Relaxed surfaces of BaSnSSe (P21/c)

Miller indices refer to the conventional cell with roughly a = 6.4 Å, b = 12.3 Å, c = 6.3 Å, beta = 96.0°. A slab's termination, or an adsorbate's site, needn't be the most stable one. Unless it was free, the lattice is the bulk crystal's, which may come from another functional.

A (100) slab (8 Ba, 8 S, 8 Se and 8 Sn atoms), relaxed in r2SCAN+rVV10:
32
Lattice="6.3308 0 0 0 12.0969 0 0 0 29.2861" pbc="T T F"
Se 3.419 1.741 7.941
Se 0.254 4.308 7.941
Sn 0.672 1.668 8.041
Sn 3.838 4.381 8.041
S 0.546 1.416 10.711
S 3.712 4.632 10.711
Ba 3.727 1.55 11.046
Ba 0.562 4.499 11.046
Ba 3.791 7.392 12.032
Ba 0.626 10.753 12.032
S 0.614 7.605 12.201
S 3.779 10.541 12.201
Se 2.453 1.843 14.164
Se 5.618 4.205 14.164
Sn 6.082 1.532 14.518
Sn 2.917 4.517 14.518
Sn 0.587 7.58 14.769
Sn 3.752 10.565 14.769
Se 4.216 7.891 15.122
Se 1.05 10.254 15.122
S 6.055 1.556 17.085
S 2.889 4.492 17.085
Ba 2.878 1.343 17.254
Ba 6.043 4.705 17.254
Ba 2.942 7.598 18.241
Ba 6.107 10.547 18.241
S 6.122 7.465 18.575
S 2.957 10.681 18.575
Sn 5.996 7.716 21.245
Sn 2.831 10.429 21.245
Se 3.25 7.789 21.345
Se 0.084 10.356 21.345

A (001) slab (8 Ba, 8 S, 8 Se and 8 Sn atoms), relaxed in r2SCAN+rVV10 with the first 16 atoms held:
32
Lattice="6.2865 0 0 0 12.0969 0 0 0 27.0885" pbc="T T F"
Se 1.567 7.882 11.03
Sn 1.771 10.558 11.513
S 4.273 10.565 11.815
Ba 4.679 7.453 11.884
Ba 5.521 1.405 12.075
S 5.927 4.517 12.144
Sn 2.143 4.51 12.446
Se 2.346 1.834 12.929
Se 1.093 10.263 14.159
Sn 1.296 7.587 14.642
S 3.798 7.58 14.945
Ba 4.205 10.692 15.013
Ba 5.046 4.643 15.205
S 5.453 1.532 15.273
Sn 1.668 1.539 15.576
Se 1.872 4.215 16.059
Se 2.191 10.41 8.029
Sn 2.309 7.78 8.361
Ba 5.296 10.58 8.749
S 4.779 7.543 8.762
Ba 6.092 4.727 9.023
S 0 1.577 9.084
Sn 2.354 1.351 9.749
Se 2.874 4.062 9.796
Se 0.565 8.035 17.292
Sn 1.085 10.746 17.34
S 3.439 10.52 18.004
Ba 3.634 7.37 18.065
Ba 4.43 1.517 18.339
S 4.946 4.554 18.327
Sn 1.13 4.316 18.728
Se 1.248 1.687 19.059

A (110) slab (8 Ba, 8 S, 8 Se and 8 Sn atoms), relaxed in r2SCAN+rVV10 with the first 14 atoms held:
32
Lattice="6.3308 0 0 -0.9425 13.6003 0 0 0 26.1193" pbc="T T F"
Ba -0.334 9.615 10.555
Sn 3.768 3.008 11.224
Se 1.05 2.871 11.603
S -0.341 6.658 11.61
Ba 2.831 6.734 12.035
Sn 0.603 0.366 12.582
Se 4.215 0.753 12.691
Se 4.677 10.609 13.428
Sn 1.958 10.997 13.537
Ba -0.271 4.628 14.085
S 2.901 4.704 14.509
Se 1.511 8.491 14.517
Sn 5.124 8.354 14.895
Ba 2.895 1.748 15.565
Se 5.644 7.85 7.886
Sn 2.897 7.952 7.983
Ba 0.773 2.18 8.657
S 3.896 1.796 8.985
Se 2.459 5.473 9.054
Sn -0.312 5.636 9.29
S 2.803 9.372 10.181
Ba 2.926 12.563 10.167
S -0.249 12.907 10.223
S 6.089 1.99 15.939
S 1.868 12.055 15.897
Ba 5.023 12.399 15.953
Sn 2.873 5.726 16.83
Se 0.102 5.889 17.065
S 4.996 9.566 17.135
Ba 1.787 9.182 17.462
Sn 5.995 3.411 18.136
Se 3.248 3.513 18.234
